Relaxed crystal structures

Mg4Hg3Sn (P4/mmm), relaxed in r2SCAN:
{"group": "P4/mmm", "cell": {"a": 3.437, "c": 14.436}, "sites": [["Mg", "2g", 0, 0, 0.1194], ["Mg", "2g", 0, 0, 0.3592], ["Hg", "1c", 0.5, 0.5, 0], ["Hg", "2h", 0.5, 0.5, 0.2407], ["Sn", "1d", 0.5, 0.5, 0.5]]}

Ba3LaIn4 (P4/mmm), relaxed in r2SCAN:
{"group": "P4/mmm", "cell": {"a": 4.185, "c": 16.814}, "sites": [["Ba", "1a", 0, 0, 0], ["Ba", "2g", 0, 0, 0.2609], ["La", "1b", 0, 0, 0.5], ["In", "2h", 0.5, 0.5, 0.128], ["In", "2h", 0.5, 0.5, 0.3977]]}

Mg4AuHg3 (P4/mmm), relaxed in r2SCAN:
{"group": "P4/mmm", "cell": {"a": 3.36, "c": 13.98}, "sites": [["Mg", "2g", 0, 0, 0.1113], ["Mg", "2g", 0, 0, 0.3703], ["Au", "1c", 0.5, 0.5, 0], ["Hg", "1d", 0.5, 0.5, 0.5], ["Hg", "2h", 0.5, 0.5, 0.2415]]}

Mg (Im-3m), relaxed in r2SCAN:
{"group": "Im-3m", "cell": {"a": 3.558}, "sites": [["Mg", "2a", 0, 0, 0]]}

Mg4CdTl3 (P4/mmm), relaxed in r2SCAN:
{"group": "P4/mmm", "cell": {"a": 3.528, "c": 14.885}, "sites": [["Mg", "2g", 0, 0, 0.1152], ["Mg", "2g", 0, 0, 0.3719], ["Cd", "1c", 0.5, 0.5, 0], ["Tl", "1d", 0.5, 0.5, 0.5], ["Tl", "2h", 0.5, 0.5, 0.2432]]}

Ba3LaIn4 (P4/mmm), relaxed in PBEsol:
{"group": "P4/mmm", "cell": {"a": 4.083, "c": 16.61}, "sites": [["Ba", "1a", 0, 0, 0], ["Ba", "2g", 0, 0, 0.2591], ["La", "1b", 0, 0, 0.5], ["In", "2h", 0.5, 0.5, 0.1272], ["In", "2h", 0.5, 0.5, 0.3955]]}

BaIn (Pm-3m), no spin, relaxed in r2SCAN:
{"group": "Pm-3m", "cell": {"a": 4.265}, "sites": [["Ba", "1a", 0, 0, 0], ["In", "1b", 0.5, 0.5, 0.5]]}
